Relaxed structures from a DFT study of these cases:
- tetrakis(ethylmethylamido)hafnium adsorbed on a full inhibitor layer of butanethiol (bound by BuSH + OH* → C4H9S* + H2O; 3.3 per nm²) on amorphous HfO2 with 6.7 OH per nm²
- the reaction Hf(NEtMe)4 → HfC12H32N4(H)* (in which the surface's O-H bond parts, with what it took from the surface in brackets; Hf(NEtMe)4 = tetrakis(ethylmethylamido)hafnium) at a full inhibitor layer of butanethiol (bound by BuSH + OH* → C4H9S* + H2O; 3.3 per nm²) on amorphous HfO2 with 6.7 OH per nm²
- the reaction [C4H9S]* + Hf(NEtMe)4 → NEtMe* + [C4H9S]Hf(NEtMe)3 (Hf(NEtMe)4 = tetrakis(ethylmethylamido)hafnium) at a full inhibitor layer of butanethiol (bound by BuSH + OH* → C4H9S* + H2O; 3.3 per nm²) on amorphous HfO2 with 6.7 OH per nm²
- the reaction O-H* + Hf(NEtMe)4 → O-Hf(NEtMe)3* + HNEtMe (Hf(NEtMe)4 = tetrakis(ethylmethylamido)hafnium) at a full inhibitor layer of butanethiol (bound by BuSH + OH* → C4H9S* + H2O; 3.3 per nm²) on amorphous HfO2 with 6.7 OH per nm²
- tetrakis(ethylmethylamido)hafnium adsorbed on a full inhibitor layer of butanethiol (bound by BuSH + OH* → C4H9S* + H2O; 3.3 per nm²), less one molecule per cell, on amorphous HfO2 with 6.7 OH per nm²
- the reaction Hf(NEtMe)4 → HfC12H32N4(H)* (in which the surface's O-H bond parts, with what it took from the surface in brackets; Hf(NEtMe)4 = tetrakis(ethylmethylamido)hafnium) at a full inhibitor layer of butanethiol (bound by BuSH + OH* → C4H9S* + H2O; 3.3 per nm²), less one molecule per cell, on amorphous HfO2 with 6.7 OH per nm²
- the reaction O-H* + Hf(NEtMe)4 → O-Hf(NEtMe)3* + HNEtMe (Hf(NEtMe)4 = tetrakis(ethylmethylamido)hafnium) at a full inhibitor layer of butanethiol (bound by BuSH + OH* → C4H9S* + H2O; 3.3 per nm²), less one molecule per cell, on amorphous HfO2 with 6.7 OH per nm²
- the reaction [C4H9S]* + Hf(NEtMe)4 → NEtMe* + [C4H9S]Hf(NEtMe)3 (Hf(NEtMe)4 = tetrakis(ethylmethylamido)hafnium) at a full inhibitor layer of butanethiol (bound by BuSH + OH* → C4H9S* + H2O; 3.3 per nm²), less one molecule per cell, on amorphous HfO2 with 6.7 OH per nm²

They can include metastable forms and reference structures, such as a clean host or a free molecule. Learned potentials proposed many of the starting structures, and made any amorphous part.

A slab (C12H38Hf28O60S3), relaxed in r2SCAN+rVV10 with the first 49 atoms held:
141
Lattice="11.0452 0 0 -0.3012 10.8186 0 0 0 30" pbc="T T F"
H 3.936 6.808 6
O 4.147 7.473 6.655
H 0.503 1.544 7.021
H 2.618 3.776 7.005
O 1.034 0.885 7.479
O 1.971 3.436 7.627
H 6.892 8.544 7.691
O 1.544 9.102 7.87
O 9.528 8.735 8.066
Hf 3.057 7.979 8.209
H 4.377 10.627 8.22
O 2.018 6.307 8.3
O 4.565 9.685 8.312
O 6.901 8.257 8.61
Hf -0.088 9.996 8.559
O 10.165 4.413 8.75
Hf 2.333 1.742 8.914
O 4.261 1.958 8.916
Hf 1.026 4.792 8.981
H 6.879 6.044 8.958
O 9.872 0.572 9.287
O 6.962 5.309 9.578
O 7.571 2.533 9.751
Hf 8.725 8.243 9.782
O 1.72 0.124 9.932
Hf 5.617 9.168 10.042
O 1.548 3.061 10.13
Hf 8.717 4.309 10.109
O 3.958 7.954 10.117
Hf 5.618 2.347 10.356
O 9.403 6.454 10.389
O 10.53 9.066 10.431
O 5.564 0.263 10.567
Hf 8.797 1.012 10.78
O 7.66 9.826 10.836
O 0.983 5.385 10.872
O 5.046 4.194 10.951
O 6.887 7.56 10.973
O 9.74 2.813 11.216
Hf 6.206 5.764 11.69
O 1.466 8.172 11.661
Hf 0.733 10.249 11.7
Hf -0.152 6.857 11.828
Hf 0.517 3.438 11.92
O 7.726 4.499 11.956
O 4.279 2.079 12.061
O 6.846 1.814 12.203
Hf 3.387 7.977 12.179
O 5.192 9.052 12.168
O 9.968 0.19 12.259
O 1.008 1.497 12.358
O 4.18 6.152 12.359
O 10.276 5.034 12.607
O 2.802 10.184 12.588
Hf 5.135 0.317 12.679
Hf 7.378 8.714 12.737
Hf 4.025 3.962 12.804
O 9.396 8.119 12.797
O 2.042 4.129 13.181
O 6.824 6.867 13.399
O 6.664 10.449 13.537
Hf 7.382 3.185 13.598
O 5.777 4.392 13.616
O 0.423 9.894 13.709
O 0.395 6.848 13.907
Hf 10.778 1.072 13.992
O -0.022 3.144 14.243
O 8.841 1.797 14.283
O 3.036 8.064 14.263
O 3.792 2.767 14.534
O 4.424 0.155 14.638
Hf 10.277 5.127 14.588
Hf 10.131 8.61 14.742
Hf 2.226 10.084 14.733
O 8.275 4.737 14.833
O 7.89 8.702 14.917
O 6.461 1.924 15.039
O 1.574 1.159 15.062
Hf 1.932 3.315 15.141
Hf 7.88 0.256 15.153
H 4.877 7.5 15.154
Hf 7.49 6.658 15.274
O 9.574 10.534 15.347
O 3.293 5.207 15.4
Hf 1.888 6.828 15.414
O 9.511 6.831 15.597
O 0.823 5.031 15.847
O 5.457 7.067 15.807
O 0.909 8.597 15.828
Hf 4.631 1.703 15.993
H 10.131 3.13 16.713
H 6.316 3.575 16.737
O 5.357 3.58 16.828
O 2.863 2.671 16.944
Hf 4.5 5.504 16.918
O 3.024 7.11 17.171
S 3.135 10.361 17.19
S 6.762 0.485 17.422
H 7.99 3.857 17.429
H 3.193 8.049 17.386
H 1.265 0.448 17.581
H 0.101 2.062 17.676
C 10.251 2.685 17.706
H 3.017 3.29 17.688
H 9.839 5.523 17.668
H 5.62 9.071 17.669
S 7.003 6.031 17.774
H 9.394 2.025 17.861
C 1.63 10.648 18.183
C 8.01 4.576 18.252
H 7.271 9.213 18.284
H 1.158 9.67 18.305
C 6.288 9.688 18.272
O 3.566 4.813 18.544
C 9.453 4.968 18.53
C 10.358 3.761 18.785
H 0.345 4.122 18.839
H 2.904 5.344 18.991
H 7.533 4.114 19.119
H 2.674 1.463 19.355
H 9.487 5.657 19.379
C 2.229 0.477 19.523
H 4.525 8.089 19.626
H 4.883 10.54 19.647
C 5.738 9.857 19.678
H 0.197 1.124 19.812
H 10.132 3.321 19.763
H 2.674 10.702 20.061
H 6.134 7.816 20.259
C 5.298 8.523 20.274
H 6.493 10.328 20.316
C 0.978 0.615 20.385
H 0.284 10.436 20.616
H 1.604 2.391 21.456
C 1.25 1.38 21.674
C 4.759 8.667 21.691
H 3.911 9.356 21.72
H 4.424 7.708 22.09
H 2.02 0.883 22.269
H 0.353 1.463 22.291
H 5.524 9.06 22.364

A slab (C12H38Hf28O60S3), relaxed in r2SCAN+rVV10 with the first 49 atoms held:
141
Lattice="11.0452 0 0 -0.3012 10.8186 0 0 0 30" pbc="T T F"
H 3.936 6.808 6
O 4.147 7.473 6.655
H 0.503 1.544 7.021
H 2.618 3.776 7.005
O 1.034 0.885 7.479
O 1.971 3.436 7.627
H 6.892 8.544 7.691
O 1.544 9.102 7.87
O 9.528 8.735 8.066
Hf 3.057 7.979 8.209
H 4.377 10.627 8.22
O 2.018 6.307 8.3
O 4.565 9.685 8.312
O 6.901 8.257 8.61
Hf -0.088 9.996 8.559
O 10.165 4.413 8.75
Hf 2.333 1.742 8.914
O 4.261 1.958 8.916
Hf 1.026 4.792 8.981
H 6.879 6.044 8.958
O 9.872 0.572 9.287
O 6.962 5.309 9.578
O 7.571 2.533 9.751
Hf 8.725 8.243 9.782
O 1.72 0.124 9.932
Hf 5.617 9.168 10.042
O 1.548 3.061 10.13
Hf 8.717 4.309 10.109
O 3.958 7.954 10.117
Hf 5.618 2.347 10.356
O 9.403 6.454 10.389
O 10.53 9.066 10.431
O 5.564 0.263 10.567
Hf 8.797 1.012 10.78
O 7.66 9.826 10.836
O 0.983 5.385 10.872
O 5.046 4.194 10.951
O 6.887 7.56 10.973
O 9.74 2.813 11.216
Hf 6.206 5.764 11.69
O 1.466 8.172 11.661
Hf 0.733 10.249 11.7
Hf -0.152 6.857 11.828
Hf 0.517 3.438 11.92
O 7.726 4.499 11.956
O 4.279 2.079 12.061
O 6.846 1.814 12.203
Hf 3.387 7.977 12.179
O 5.192 9.052 12.168
O 9.968 0.19 12.261
O 1.008 1.498 12.359
O 4.181 6.152 12.361
O 10.276 5.033 12.61
O 2.801 10.184 12.588
Hf 5.136 0.318 12.678
Hf 7.378 8.714 12.736
Hf 4.024 3.962 12.804
O 9.397 8.12 12.796
O 2.041 4.128 13.182
O 6.827 6.867 13.398
O 6.664 10.45 13.538
Hf 7.384 3.185 13.595
O 5.777 4.39 13.614
O 0.423 9.895 13.71
O 0.395 6.847 13.908
Hf 10.779 1.073 13.993
O -0.022 3.144 14.249
O 8.842 1.797 14.279
O 3.034 8.065 14.265
O 3.791 2.769 14.533
O 4.423 0.16 14.635
Hf 10.274 5.126 14.592
Hf 10.131 8.611 14.742
Hf 2.226 10.086 14.731
O 8.271 4.737 14.839
O 7.89 8.704 14.917
O 6.466 1.928 15.042
O 1.576 1.16 15.066
Hf 1.933 3.317 15.143
H 4.87 7.489 15.14
Hf 7.882 0.256 15.153
Hf 7.489 6.661 15.275
O 9.574 10.535 15.347
O 3.287 5.21 15.402
Hf 1.883 6.829 15.416
O 9.51 6.833 15.596
O 5.451 7.064 15.797
O 0.908 8.599 15.831
O 0.818 5.029 15.852
Hf 4.632 1.705 15.993
H 6.316 3.59 16.642
H 10.147 3.068 16.733
O 5.366 3.593 16.808
O 2.873 2.67 16.948
Hf 4.499 5.507 16.917
O 3.019 7.108 17.177
S 3.146 10.366 17.187
S 6.762 0.489 17.418
H 3.183 8.044 17.4
H 7.933 3.863 17.478
H 1.425 0.689 17.664
C 10.153 2.642 17.742
H 3.025 3.29 17.693
H 9.831 5.487 17.651
H 5.635 9.072 17.704
H 10.969 1.921 17.785
S 6.993 6.059 17.782
H 9.222 2.082 17.859
H 1.044 9.806 18.141
C 1.656 10.71 18.18
C 7.984 4.603 18.279
H 7.285 9.238 18.313
C 6.299 9.706 18.294
O 3.573 4.804 18.543
C 9.44 4.963 18.528
C 10.307 3.731 18.799
H 0.307 4.054 18.841
H 2.907 5.325 18.995
H 7.511 4.171 19.163
H 9.507 5.668 19.362
C 2.292 0.283 19.607
H 2.921 1.182 19.599
H 4.606 8.084 19.708
C 5.753 9.896 19.699
H 4.875 10.546 19.654
H 10.068 3.316 19.785
H 0.45 1.331 19.977
H 2.585 10.308 20.073
H 6.228 7.889 20.334
C 5.367 8.565 20.337
H 6.496 10.412 20.316
C 1.043 0.538 20.444
H 0.113 10.46 20.437
C 4.836 8.731 21.754
H 3.97 9.399 21.772
C 1.379 0.926 21.878
H 1.988 1.833 21.903
H 4.53 7.774 22.18
H 1.947 0.135 22.374
H 5.595 9.163 22.41
H 0.479 1.11 22.467

A slab (C24H70Hf29N4O60S3), relaxed in r2SCAN+rVV10 with the first 49 atoms held:
190
Lattice="11.0452 0 0 -0.3012 10.8186 0 0 0 35" pbc="T T F"
H 3.936 6.808 6
O 4.147 7.473 6.655
H 0.503 1.544 7.021
H 2.618 3.776 7.005
O 1.034 0.885 7.479
O 1.971 3.436 7.627
H 6.892 8.544 7.691
O 1.544 9.102 7.869
O 9.528 8.735 8.066
Hf 3.057 7.979 8.209
H 4.377 10.627 8.22
O 2.018 6.307 8.3
O 4.565 9.685 8.311
O 6.901 8.257 8.61
Hf -0.088 9.996 8.559
O 10.165 4.413 8.75
Hf 2.333 1.742 8.914
O 4.261 1.958 8.916
Hf 1.026 4.792 8.981
H 6.879 6.044 8.958
O 9.872 0.572 9.287
O 6.962 5.309 9.578
O 7.571 2.533 9.751
Hf 8.725 8.243 9.782
O 1.72 0.124 9.932
Hf 5.617 9.168 10.042
O 1.548 3.061 10.13
Hf 8.717 4.309 10.109
O 3.958 7.954 10.117
Hf 5.618 2.347 10.356
O 9.403 6.454 10.389
O 10.53 9.066 10.431
O 5.564 0.263 10.567
Hf 8.797 1.012 10.78
O 7.66 9.826 10.836
O 0.983 5.385 10.872
O 5.046 4.194 10.951
O 6.887 7.56 10.973
O 9.74 2.813 11.216
Hf 6.206 5.764 11.69
O 1.466 8.172 11.661
Hf 0.733 10.249 11.7
Hf -0.152 6.857 11.828
Hf 0.517 3.438 11.92
O 7.726 4.499 11.956
O 4.279 2.079 12.061
O 6.846 1.814 12.203
Hf 3.387 7.977 12.179
O 5.192 9.052 12.168
O 9.968 0.188 12.251
O 1.011 1.492 12.341
O 4.189 6.156 12.363
O 10.263 5.036 12.587
O 2.804 10.185 12.595
Hf 5.14 0.323 12.687
Hf 4.023 3.966 12.788
O 9.373 8.121 12.805
Hf 7.367 8.703 12.754
O 2.045 4.149 13.168
O 6.82 6.858 13.457
Hf 7.367 3.187 13.6
O 5.777 4.398 13.584
O 6.676 10.448 13.554
O 0.413 9.882 13.696
O 0.375 6.848 13.899
Hf 10.772 1.064 13.968
O -0.032 3.136 14.182
O 3.003 8.061 14.249
O 8.828 1.785 14.289
O 3.809 2.833 14.541
O 4.413 0.192 14.639
Hf 10.253 5.124 14.565
Hf 10.129 8.605 14.747
Hf 2.222 10.085 14.726
O 8.256 4.731 14.858
O 1.569 1.139 15.015
O 6.435 1.928 15.011
O 7.858 8.68 14.973
Hf 1.919 3.32 15.112
Hf 7.881 0.262 15.171
Hf 7.491 6.638 15.327
H 4.997 6.731 15.28
O 9.554 10.528 15.324
Hf 1.873 6.818 15.385
O 3.22 5.248 15.495
O 9.522 6.818 15.581
O 0.768 4.99 15.822
O 0.897 8.63 15.824
Hf 4.629 1.749 15.999
O 5.548 6.602 16.075
H 10.686 2.775 16.585
O 2.81 2.555 16.868
O 5.261 3.609 17.102
H 8.61 4.065 17.201
O 2.778 7.069 17.244
S 3.324 10.342 17.171
H 6.208 3.57 17.284
Hf 4.156 5.383 17.312
S 6.829 0.893 17.432
H 10.994 1.251 17.412
H 9.373 1.929 17.379
C 10.432 2.18 17.467
H 2.921 7.967 17.577
H 10.56 9.47 17.614
H 2.733 3.159 17.662
H 1.546 0.416 17.91
H 10.782 4.959 17.88
H 8.851 9.088 17.901
C 8.734 4.448 18.216
S 7.944 6.103 18.215
H 4.992 8.294 18.378
C 9.769 9.463 18.365
C 2.025 10.654 18.4
O 2.764 4.461 18.498
C 10.196 4.415 18.628
H 1.916 4.892 18.635
C 10.704 2.975 18.733
H 1.605 9.683 18.671
H 9.595 10.496 18.676
H 8.141 3.794 18.865
H 0.731 2.984 18.954
N 4.926 6.319 18.996
C 6.69 0.249 19.13
H 10.254 7.547 19.17
H 5.552 10.365 19.152
C 5.218 7.678 19.253
H 3.121 1.586 19.351
H 6.316 7.886 19.426
H 7.305 10.538 19.403
C 10.148 8.576 19.537
C 2.817 0.572 19.636
H 5.546 1.982 19.632
H 10.217 2.476 19.581
H 10.318 4.932 19.582
H 5.046 4.37 19.704
H 0.082 8.859 19.946
H 3.705 0.075 20.043
C 6.416 1.45 20.031
H 7.259 2.147 19.958
C 5.104 5.398 20.088
H 4.702 8.11 20.122
H 0.775 0.885 20.216
H 6.142 5.454 20.502
N 9.162 8.605 20.625
C 1.725 0.637 20.7
Hf 8.031 6.964 20.715
H 3.115 5.339 20.854
H 9.202 10.705 20.935
H 0.852 6.265 21.013
H 8.051 4.051 21.11
H 1.292 10.459 21.134
C 4.115 5.542 21.232
H 2.18 2.64 21.38
H 9.735 3.63 21.396
H 5.403 0.317 21.541
C 6.16 1.105 21.491
H 6.306 9.283 21.541
C 9.304 9.757 21.485
C 8.917 4.275 21.744
H 0.775 4.643 21.714
N 9.246 5.682 21.677
H 4.142 6.544 21.653
C 2.011 1.645 21.803
H 7.067 0.694 21.944
H 4.748 2.695 21.853
C 0.685 5.708 21.938
H 4.335 4.839 22.038
H 10.294 9.769 21.963
H 4.034 8.485 22.095
C 5.672 2.308 22.285
H 6.403 3.12 22.276
N 6.796 7.413 22.298
H 8.553 9.743 22.272
H 2.906 1.371 22.367
H 1.181 1.713 22.511
C 10.369 6.052 22.528
C 6.184 8.72 22.472
H 1.485 5.966 22.637
H 10.322 7.129 22.713
H 8.665 3.965 22.77
C 4.714 8.771 22.898
H 6.752 9.279 23.238
H 4.46 9.79 23.199
H 5.474 2.052 23.328
H 7.335 5.72 23.414
H 10.253 5.558 23.506
C 6.709 6.607 23.503
H 5.686 6.266 23.711
H 4.521 8.125 23.755
H 7.051 7.171 24.386

A slab (C11H37Hf28NO60S2), relaxed in r2SCAN+rVV10 with the first 49 atoms held:
139
Lattice="11.0452 0 0 -0.3012 10.8186 0 0 0 35" pbc="T T F"
H 3.936 6.808 6
O 4.147 7.473 6.655
H 0.503 1.544 7.021
H 2.618 3.776 7.005
O 1.034 0.885 7.479
O 1.971 3.436 7.627
H 6.892 8.544 7.691
O 1.544 9.102 7.869
O 9.528 8.735 8.066
Hf 3.057 7.979 8.209
H 4.377 10.627 8.22
O 2.018 6.307 8.3
O 4.565 9.685 8.311
O 6.901 8.257 8.61
Hf -0.088 9.996 8.559
O 10.165 4.413 8.75
Hf 2.333 1.742 8.914
O 4.261 1.958 8.916
Hf 1.026 4.792 8.981
H 6.879 6.044 8.958
O 9.872 0.572 9.287
O 6.962 5.309 9.578
O 7.571 2.533 9.751
Hf 8.725 8.243 9.782
O 1.72 0.124 9.932
Hf 5.617 9.168 10.042
O 1.548 3.061 10.13
Hf 8.717 4.309 10.109
O 3.958 7.954 10.117
Hf 5.618 2.347 10.356
O 9.403 6.454 10.389
O 10.53 9.066 10.431
O 5.564 0.263 10.567
Hf 8.797 1.012 10.78
O 7.66 9.826 10.836
O 0.983 5.385 10.872
O 5.046 4.194 10.951
O 6.887 7.56 10.973
O 9.74 2.813 11.216
Hf 6.206 5.764 11.69
O 1.466 8.172 11.661
Hf 0.733 10.249 11.7
Hf -0.152 6.857 11.828
Hf 0.517 3.438 11.92
O 7.726 4.499 11.956
O 4.279 2.079 12.061
O 6.846 1.814 12.203
Hf 3.387 7.977 12.179
O 5.192 9.052 12.168
O 9.959 0.187 12.265
O 1 1.496 12.354
O 4.195 6.158 12.373
O 10.28 5.034 12.612
O 2.802 10.184 12.584
Hf 5.123 0.315 12.686
Hf 7.39 8.741 12.724
Hf 4.026 3.96 12.801
O 9.393 8.113 12.808
O 2.045 4.145 13.176
O 6.842 6.875 13.385
O 6.668 10.458 13.532
Hf 7.371 3.178 13.601
O 5.782 4.408 13.594
O 0.42 9.885 13.708
O 0.387 6.844 13.929
Hf 10.785 1.07 13.996
O 8.841 1.801 14.291
O -0.019 3.144 14.252
O 3 8.054 14.253
O 3.803 2.792 14.536
O 4.417 0.15 14.642
Hf 10.28 5.13 14.599
Hf 2.221 10.073 14.742
O 8.268 4.741 14.838
Hf 10.147 8.6 14.763
O 7.864 8.688 14.922
O 1.58 1.151 15.04
O 6.442 1.922 15.018
Hf 1.938 3.347 15.141
H 4.975 6.715 15.079
Hf 7.877 0.267 15.151
Hf 7.486 6.643 15.203
O 9.561 10.525 15.343
Hf 1.91 6.811 15.439
O 3.264 5.221 15.488
O 9.496 6.827 15.627
O 0.903 8.606 15.846
O 0.791 5.018 15.872
O 5.537 6.65 15.871
Hf 4.617 1.712 15.996
O 2.828 2.642 16.912
O 5.303 3.532 16.961
H 6.249 3.518 17.142
Hf 4.356 5.416 17.239
O 2.97 7.097 17.246
S 3.117 10.399 17.222
S 6.782 0.621 17.421
H 1.351 0.723 17.514
H 7.992 5.889 17.541
H 7.072 7.464 17.468
H 3.094 8.017 17.536
H 2.883 3.213 17.713
H 5.71 9.248 18.023
C 7.261 6.557 18.062
C 1.921 0.053 18.158
H 1.039 9.958 18.304
N 6.039 5.892 18.406
C 6.346 9.987 18.516
H 7.349 9.57 18.631
O 3.17 4.612 18.659
H 7.829 6.926 18.927
H 2.369 5.029 18.982
H 3 1.514 19.301
H 7.168 4.352 19.311
H 0.559 2.04 19.417
C 2.256 0.73 19.475
H 5.432 4.24 19.541
C 6.261 4.952 19.511
H 5.09 0.024 19.703
C 5.759 10.363 19.864
C 1.029 1.354 20.131
H 2.718 0.009 20.16
H 4.998 8.387 20.208
H 0.287 0.577 20.344
H 6.703 0.283 20.355
C 5.588 9.135 20.749
C 6.379 5.6 20.886
H 7.204 6.312 20.939
H 6.567 8.675 20.92
H 5.457 6.131 21.13
H 2.097 2.905 21.194
C 1.384 2.105 21.408
H 6.55 4.837 21.649
H 0.504 2.551 21.873
H 3.933 9.875 21.936
H 1.847 1.438 22.139
C 4.93 9.453 22.083
H 5.516 10.183 22.648
H 4.827 8.559 22.7

A molecule (C13H33HfN3S), relaxed in r2SCAN+rVV10:
51
C13H33HfN3S
C 0.179 -4.727 -2.174
C 0.467 -3.251 -2.413
C -0.699 -2.358 -2.002
C -0.374 -0.882 -2.149
S -1.81 0.217 -1.795
H 1.015 -5.356 -2.483
H -0.01 -4.919 -1.115
H -0.705 -5.048 -2.729
H 0.697 -3.083 -3.47
H 1.363 -2.958 -1.855
H -1.582 -2.595 -2.604
H -0.971 -2.557 -0.96
H -0.042 -0.651 -3.164
H 0.479 -0.64 -1.494
Hf -0.714 0.923 0.272
C 1.338 -2.403 1.426
C 0.736 -1.177 2.107
N -0.473 -0.687 1.467
C -1.642 -1.508 1.727
H 2.235 -2.738 1.951
H 1.612 -2.163 0.397
H 0.635 -3.237 1.403
H 0.525 -1.409 3.162
H 1.479 -0.373 2.105
H -1.53 -2.539 1.365
H -2.522 -1.095 1.223
H -1.866 -1.557 2.803
C 3.18 1.004 -1.275
C 1.893 1.823 -1.26
N 1.133 1.707 -0.027
C 1.743 2.396 1.096
H 2.959 -0.055 -1.123
H 3.867 1.32 -0.489
H 3.696 1.114 -2.231
H 2.135 2.883 -1.444
H 1.256 1.509 -2.093
H 1.076 2.371 1.965
H 1.94 3.453 0.863
H 2.693 1.943 1.408
C -1.562 3.939 -0.421
C -2.15 3.585 0.934
N -1.89 2.21 1.327
C -2.512 1.916 2.605
H -1.805 4.968 -0.687
H -1.961 3.291 -1.207
H -0.472 3.844 -0.42
H -3.238 3.755 0.911
H -1.754 4.274 1.698
H -3.602 2.05 2.561
H -2.137 2.581 3.397
H -2.308 0.89 2.911

A slab (C24H70Hf29N4O60S3), relaxed in r2SCAN+rVV10 with the first 49 atoms held:
190
Lattice="11.0452 0 0 -0.3012 10.8186 0 0 0 35" pbc="T T F"
H 3.936 6.808 6
O 4.147 7.473 6.655
H 0.503 1.544 7.021
H 2.618 3.776 7.005
O 1.034 0.885 7.479
O 1.971 3.436 7.627
H 6.892 8.544 7.691
O 1.544 9.102 7.869
O 9.528 8.735 8.066
Hf 3.057 7.979 8.209
H 4.377 10.627 8.22
O 2.018 6.307 8.3
O 4.565 9.685 8.311
O 6.901 8.257 8.61
Hf -0.088 9.996 8.559
O 10.165 4.413 8.75
Hf 2.333 1.742 8.914
O 4.261 1.958 8.916
Hf 1.026 4.792 8.981
H 6.879 6.044 8.958
O 9.872 0.572 9.287
O 6.962 5.309 9.578
O 7.571 2.533 9.751
Hf 8.725 8.243 9.782
O 1.72 0.124 9.932
Hf 5.617 9.168 10.042
O 1.548 3.061 10.13
Hf 8.717 4.309 10.109
O 3.958 7.954 10.117
Hf 5.618 2.347 10.356
O 9.403 6.454 10.389
O 10.53 9.066 10.431
O 5.564 0.263 10.567
Hf 8.797 1.012 10.78
O 7.66 9.826 10.836
O 0.983 5.385 10.872
O 5.046 4.194 10.951
O 6.887 7.56 10.973
O 9.74 2.813 11.216
Hf 6.206 5.764 11.69
O 1.466 8.172 11.661
Hf 0.733 10.249 11.7
Hf -0.152 6.857 11.828
Hf 0.517 3.438 11.92
O 7.726 4.499 11.956
O 4.279 2.079 12.061
O 6.846 1.814 12.203
Hf 3.387 7.977 12.179
O 5.192 9.052 12.168
O 9.967 0.188 12.25
O 1.008 1.494 12.338
O 4.187 6.155 12.355
O 10.265 5.036 12.591
O 2.802 10.189 12.596
Hf 5.128 0.32 12.69
Hf 4.027 3.968 12.791
O 9.373 8.12 12.806
Hf 7.365 8.707 12.756
O 2.049 4.15 13.168
O 6.821 6.856 13.456
Hf 7.368 3.188 13.596
O 5.781 4.407 13.584
O 6.664 10.447 13.556
O 0.411 9.885 13.694
O 0.37 6.847 13.9
Hf 10.773 1.064 13.967
O -0.026 3.137 14.186
O 3.027 8.065 14.248
O 8.832 1.793 14.279
O 3.819 2.831 14.544
Hf 10.259 5.121 14.571
O 4.409 0.189 14.651
Hf 10.126 8.598 14.745
Hf 2.212 10.091 14.736
O 8.263 4.726 14.856
O 1.573 1.142 15.005
O 6.44 1.946 15.019
O 7.857 8.667 14.966
Hf 1.929 3.318 15.112
Hf 7.881 0.276 15.163
Hf 7.491 6.621 15.314
O 9.55 10.521 15.313
Hf 1.892 6.813 15.367
H 5.003 6.923 15.394
O 3.241 5.251 15.502
O 9.514 6.814 15.6
O 0.784 4.99 15.818
O 0.911 8.627 15.798
Hf 4.639 1.751 16.01
O 5.577 6.664 16.139
H 10.579 2.519 16.524
O 2.81 2.549 16.867
O 5.237 3.613 17.147
O 2.788 7.102 17.21
S 3.309 10.377 17.198
H 8.487 3.787 17.284
Hf 4.163 5.419 17.333
S 6.86 0.869 17.422
H 0.024 1.06 17.382
H 6.164 3.587 17.417
H 9.409 1.635 17.48
C 10.452 1.952 17.453
H -0.248 9.324 17.547
H 2.764 3.172 17.645
H 2.908 7.992 17.572
H 10.691 4.758 17.697
H 9.106 8.88 17.858
H 1.806 0.78 18.177
H 5.488 8.155 18.233
C 8.706 4.199 18.272
S 7.867 5.836 18.32
C 10.041 9.21 18.324
O 2.722 4.511 18.448
H 1.835 4.882 18.43
C 10.204 4.231 18.522
C 2.501 0.036 18.563
C 10.787 2.825 18.649
H 0.826 2.899 18.769
H 9.867 10.19 18.773
H 10.464 7.191 18.899
H 7.299 9.893 18.851
H 1.636 9.971 18.869
C 6.566 10.697 18.941
H 8.209 3.552 19.001
H 5.574 10.254 19.019
N 4.845 6.365 19.062
C 5.336 7.679 19.203
H 3.864 1.475 19.389
H 10.396 4.792 19.438
C 10.48 8.186 19.359
H 10.413 2.352 19.567
C 3.292 0.603 19.731
H 6.343 7.716 19.723
H 0.476 8.362 19.671
H 4.706 8.349 19.814
H 8.201 1.111 20.092
H 6.523 1.632 20.139
H 3.725 10.681 20.068
C 7.169 0.745 20.153
H 4.556 4.612 20.154
C 4.642 5.691 20.324
H 2.516 5.938 20.481
N 9.622 8.195 20.548
H 1.672 1.738 20.573
Hf 8.3 6.707 20.736
C 2.411 1.005 20.908
H 0.863 4.026 20.92
H 9.871 10.269 20.919
H 5.542 5.822 20.965
C 3.398 6.154 21.085
H 1.847 0.13 21.252
H 8.909 3.185 21.326
H 3.418 7.227 21.29
H 7.547 4.286 21.411
C 9.933 9.299 21.432
H 7.224 9.856 21.41
C 6.658 10.793 21.449
N 9.421 5.246 21.547
H 5.604 10.503 21.52
H 3.761 2.481 21.741
C 8.562 4.108 21.808
H -0.089 9.208 21.826
H 5.371 7.845 21.918
C 0.536 4.03 21.961
H 3.298 5.633 22.039
H 0.169 6.149 22.039
C 3.224 1.582 22.06
H 0.036 3.081 22.167
C 10.68 5.221 22.267
H 9.243 9.328 22.274
H 3.965 0.862 22.417
N 7.311 7.306 22.432
H 1.428 4.074 22.588
C 7.357 0.772 22.682
H 8.42 1.03 22.654
H 6.792 1.706 22.744
C 5.979 7.735 22.815
H 2.59 1.855 22.905
H 8.45 3.91 22.885
H 9.243 7.217 23.309
H 6.036 8.735 23.273
H 10.477 5.228 23.353
H 5.263 5.776 23.408
H 7.175 0.211 23.601
C 8.193 7.285 23.599
C 5.282 6.796 23.797
H 4.253 7.119 23.967
H 8.079 8.212 24.18
H 7.989 6.444 24.273
H 5.788 6.781 24.764
